Relaxed surfaces of Bi2InSe4 (R-3m)

Miller indices refer to the conventional cell with roughly a = 4.2 Å, c = 40.3 Å. A slab's termination, or an adsorbate's site, needn't be the most stable one. Unless it was free, the lattice is the bulk crystal's, which may come from another functional.

A (0001) slab with CO added as an adsorbate (Bi6CIn3OSe12), relaxed in RPBE with the first 15 atoms held:
23
Lattice="0 7.1941 0 -6.2303 3.5971 0 0 0 24.8738" pbc="T T F"
Se 0 0 5.813
Se -2.077 3.597 5.813
Se -4.154 7.194 5.813
Bi -4.154 2.398 7.401
Bi 0 2.398 7.401
Bi -2.077 5.995 7.401
Se -2.077 1.199 9.444
Se -4.154 4.796 9.444
Se 0 4.796 9.444
In 0 0 11.187
In -2.077 3.597 11.187
In -4.154 7.194 11.187
Se -4.154 2.398 12.929
Se 0 2.398 12.929
Se -2.077 5.995 12.929
Bi -2.077 1.201 14.973
Bi -4.153 4.798 14.973
Bi 0 4.798 14.974
Se 0 0.003 16.561
Se -2.077 3.599 16.562
Se -4.154 7.196 16.562
O -6.187 5.267 20.755
C -6.102 4.178 21.079

A (0001) slab with CO2H added as an adsorbate (Bi6CHIn3O2Se12), relaxed in RPBE with the first 15 atoms held:
25
Lattice="0 7.1941 0 -6.2303 3.5971 0 0 0 24.8738" pbc="T T F"
Se 0 0 5.813
Se -2.077 3.597 5.813
Se -4.154 7.194 5.813
Bi -4.154 2.398 7.401
Bi 0 2.398 7.401
Bi -2.077 5.995 7.401
Se -2.077 1.199 9.444
Se -4.154 4.796 9.444
Se 0 4.796 9.444
In 0 0 11.187
In -2.077 3.597 11.187
In -4.154 7.194 11.187
Se -4.154 2.398 12.929
Se 0 2.398 12.929
Se -2.077 5.995 12.929
Bi -6.216 8.263 14.777
Bi -4.05 4.844 14.903
Bi -2.175 8.443 14.951
Se -2.077 3.616 16.532
Se -4.175 7.199 16.522
Se -6.211 3.648 16.687
H -4.371 3.611 18.644
C -6.188 4.221 18.674
O -0.921 1.092 19.207
O -5.011 3.985 19.281

A (0001) slab with CO2H added as an adsorbate (Bi6CHIn3O2Se12), relaxed in RPBE with the first 15 atoms held:
25
Lattice="0 7.1941 0 -6.2303 3.5971 0 0 0 24.8738" pbc="T T F"
Se 0 0 5.813
Se -2.077 3.597 5.813
Se -4.154 7.194 5.813
Bi -4.154 2.398 7.401
Bi 0 2.398 7.401
Bi -2.077 5.995 7.401
Se -2.077 1.199 9.444
Se -4.154 4.796 9.444
Se 0 4.796 9.444
In 0 0 11.187
In -2.077 3.597 11.187
In -4.154 7.194 11.187
Se -4.154 2.398 12.929
Se 0 2.398 12.929
Se -2.077 5.995 12.929
Bi -2.077 8.366 14.95
Bi -6.209 8.406 14.951
Bi -4.16 4.798 16.48
Se -1.66 3.356 16.729
Se -0.433 6.931 16.755
Se -4.143 7.699 16.754
C -4.3 4.884 18.906
H -2.633 3.944 19.061
O -5.258 5.426 19.394
O -3.314 4.335 19.649
